Relaxed structures from a DFT study of Se on Si's site next to interstitial F in Si (Fd-3m)

They can include metastable forms, forms that only their symmetry keeps from distorting, and reference structures, such as a clean host or a free molecule. Many lattices were held, and may come from another functional. Learned potentials proposed many of the starting structures, and made any amorphous part.

A supercell with the defect (1 F, 1 Se and 215 Si atoms, charge +1), relaxed in r2SCAN:
217
Lattice="16.3327 0 0 0 0 16.3327 0 -16.3327 0" pbc="T T T"
Si 6.116 -15.652 0.679
Si 0.68 -15.648 0.686
Si 11.556 -15.646 0.698
Si 3.404 -12.932 0.682
Si 8.842 -12.928 0.684
Si 14.284 -12.919 0.698
Si 0.682 -10.189 0.698
Si 6.124 -10.209 0.679
Si 11.566 -10.204 0.684
Si 3.407 -7.492 0.669
Si 8.847 -7.486 0.679
Si 14.289 -7.478 0.68
Si 0.68 -4.765 0.677
Si 6.13 -4.769 0.67
Si 11.57 -4.765 0.684
Si 3.403 -2.042 0.677
Si 8.83 -2.044 0.697
Si 14.287 -2.042 0.687
Si 4.763 -14.289 2.042
Si 15.651 -14.287 2.045
Si 2.04 -11.571 2.041
Si 7.484 -11.567 2.042
Si 4.765 -8.849 2.037
Si 10.207 -8.844 2.043
Si 15.648 -8.844 2.043
Si 2.046 -6.136 2.025
Si 7.489 -6.125 2.037
Si 12.93 -6.123 2.044
Si 4.775 -3.406 2.025
Si 10.212 -3.399 2.042
Si 15.653 -3.405 2.038
Si 2.045 -0.681 2.038
Si 7.487 -0.676 2.039
Si 12.927 -0.678 2.045
Si 10.202 -14.283 2.053
Si 12.923 -11.562 2.053
Si 3.405 -15.655 3.399
Si 8.847 -15.652 3.41
Si 14.291 -15.652 3.403
Si 0.68 -12.932 3.406
Si 6.125 -12.932 3.401
Si 11.566 -12.927 3.413
Si 3.407 -10.217 3.396
Si 8.848 -10.209 3.402
Si 14.29 -10.208 3.41
Si 0.689 -7.503 3.384
Si 6.131 -7.492 3.396
Si 11.572 -7.486 3.402
Si 3.419 -4.781 3.375
Si 8.857 -4.769 3.397
Si 14.294 -4.765 3.402
Si 6.148 -2.05 3.378
Si 0.688 -2.049 3.393
Si 11.571 -2.04 3.407
Si 15.656 -6.158 4.729
Si 2.063 -3.422 4.727
Si 4.808 -0.681 4.718
Si 2.043 -14.294 4.764
Si 7.484 -14.289 4.764
Si 12.933 -14.293 4.767
Si 4.765 -11.573 4.761
Si 10.207 -11.566 4.769
Si 15.652 -11.575 4.771
Si 2.046 -8.861 4.752
Si 7.489 -8.849 4.762
Si 12.93 -8.844 4.765
Si 4.773 -6.133 4.753
Si 10.214 -6.125 4.762
Si 7.501 -3.406 4.751
Si 12.934 -3.402 4.766
Si 10.215 -0.678 4.771
Si 15.66 -0.686 4.75
Si 3.489 -2.081 6.038
Si 0.697 -15.684 6.118
Si 6.127 -15.655 6.121
Si 11.581 -15.649 6.14
Si 3.402 -12.934 6.124
Si 8.844 -12.931 6.122
Si 14.29 -12.944 6.14
Si 0.681 -10.21 6.123
Si 6.13 -10.217 6.119
Si 11.572 -10.205 6.123
Si 3.419 -7.512 6.107
Si 8.857 -7.492 6.119
Si 14.294 -7.486 6.123
Si 0.718 -4.831 6.056
Si 6.152 -4.781 6.107
Si 11.573 -4.763 6.125
Si 14.321 -2.053 6.12
Si 8.849 -2.042 6.123
Si 15.686 -3.496 7.391
Si 2.159 -0.716 7.367
Si 4.762 -14.294 7.484
Si 10.201 -14.286 7.487
Si 15.688 -14.305 7.495
Si 2.045 -11.567 7.481
Si 7.486 -11.571 7.486
Si 12.928 -11.563 7.488
Si 4.774 -8.861 7.48
Si 10.213 -8.846 7.487
Si 15.653 -8.849 7.482
Si 2.062 -6.159 7.464
Si 7.502 -6.136 7.48
Si 12.934 -6.121 7.485
Si 4.801 -3.422 7.462
Si 10.207 -3.405 7.482
Si 7.489 -0.681 7.482
Si 12.941 -0.713 7.495
Si 0.954 -2.294 8.578
Si 3.408 -15.684 8.829
Si 8.84 -15.648 8.846
Si 14.143 -15.505 8.808
Si 6.12 -12.932 8.846
Si 11.495 -12.857 8.837
Si 3.403 -10.21 8.846
Si 8.829 -10.189 8.844
Si 14.287 -10.202 8.847
Si 0.688 -7.494 8.839
Si 6.144 -7.505 8.837
Si 11.571 -7.481 8.848
Si 3.477 -4.837 8.807
Si 8.849 -4.765 8.846
Si 14.32 -4.768 8.835
Si 6.133 -2.049 8.838
Si 0.673 -12.909 8.853
Si 11.547 -2.034 8.854
F 0.061 -1.303 9.505
Si 2.03 -14.305 10.171
Si 7.481 -14.287 10.208
Si 12.818 -14.182 10.222
Si 4.754 -11.576 10.207
Si 15.642 -11.554 10.217
Si 10.166 -11.526 10.222
Si 2.044 -8.849 10.206
Si 7.484 -8.845 10.211
Si 12.927 -8.842 10.209
Si 4.801 -6.161 10.204
Si 10.214 -6.116 10.209
Si 15.659 -6.137 10.201
Si 2.142 -3.503 10.172
Si 7.488 -3.405 10.206
Si 12.939 -3.393 10.174
Si 4.776 -0.687 10.199
Si 10.191 -0.67 10.217
Se 14.897 -16.271 10.959
Si 0.693 -4.768 11.538
Si 3.407 -2.055 11.537
Si 6.123 -15.653 11.567
Si 11.532 -15.637 11.587
Si 3.385 -12.945 11.569
Si 8.828 -12.919 11.575
Si 14.272 -12.895 11.586
Si 0.679 -10.202 11.572
Si 6.116 -10.209 11.569
Si 11.557 -10.19 11.575
Si 3.404 -7.487 11.565
Si 8.846 -7.478 11.57
Si 14.291 -7.485 11.568
Si 6.125 -4.765 11.566
Si 11.579 -4.749 11.573
Si 8.839 -2.042 11.573
Si 0.716 -15.505 11.715
Si 14.14 -2.085 11.718
Si 4.759 -14.293 12.926
Si 10.181 -14.275 12.945
Si 2.038 -11.563 12.932
Si 7.473 -11.562 12.936
Si 12.914 -11.543 12.945
Si 4.762 -8.844 12.929
Si 10.201 -8.834 12.937
Si 15.65 -8.842 12.932
Si 2.042 -6.122 12.925
Si 7.483 -6.123 12.93
Si 12.932 -6.12 12.927
Si 4.761 -3.402 12.925
Si 10.2 -3.399 12.934
Si 15.686 -3.393 12.918
Si 2.03 -0.714 12.916
Si 7.481 -0.678 12.932
Si 15.636 -14.182 13.04
Si 12.818 -0.668 13.041
Si 3.386 -15.649 14.276
Si 8.828 -15.646 14.303
Si 14.272 -15.637 14.327
Si 6.113 -12.927 14.293
Si 11.56 -12.922 14.299
Si 3.403 -10.205 14.287
Si 8.842 -10.204 14.293
Si 14.284 -10.19 14.302
Si 0.679 -7.481 14.288
Si 6.124 -7.487 14.288
Si 11.565 -7.475 14.294
Si 3.402 -4.763 14.286
Si 8.842 -4.765 14.289
Si 14.286 -4.749 14.279
Si 0.672 -2.034 14.312
Si 6.119 -2.04 14.288
Si 0.689 -12.857 14.364
Si 11.494 -2.052 14.365
Si 2.039 -8.846 15.647
Si 4.765 -6.126 15.645
Si 15.65 -6.115 15.644
Si 7.484 -3.399 15.648
Si 4.753 -0.678 15.643
Si 2.039 -14.287 15.657
Si 7.472 -14.283 15.657
Si 12.914 -14.275 15.677
Si 4.758 -11.566 15.652
Si 10.202 -11.563 15.657
Si 15.637 -11.526 15.693
Si 7.484 -8.844 15.652
Si 12.922 -8.834 15.658
Si 10.205 -6.118 15.654
Si 2.044 -3.405 15.652
Si 12.925 -3.399 15.659
Si 10.166 -0.665 15.693
Si 15.642 -0.67 15.668
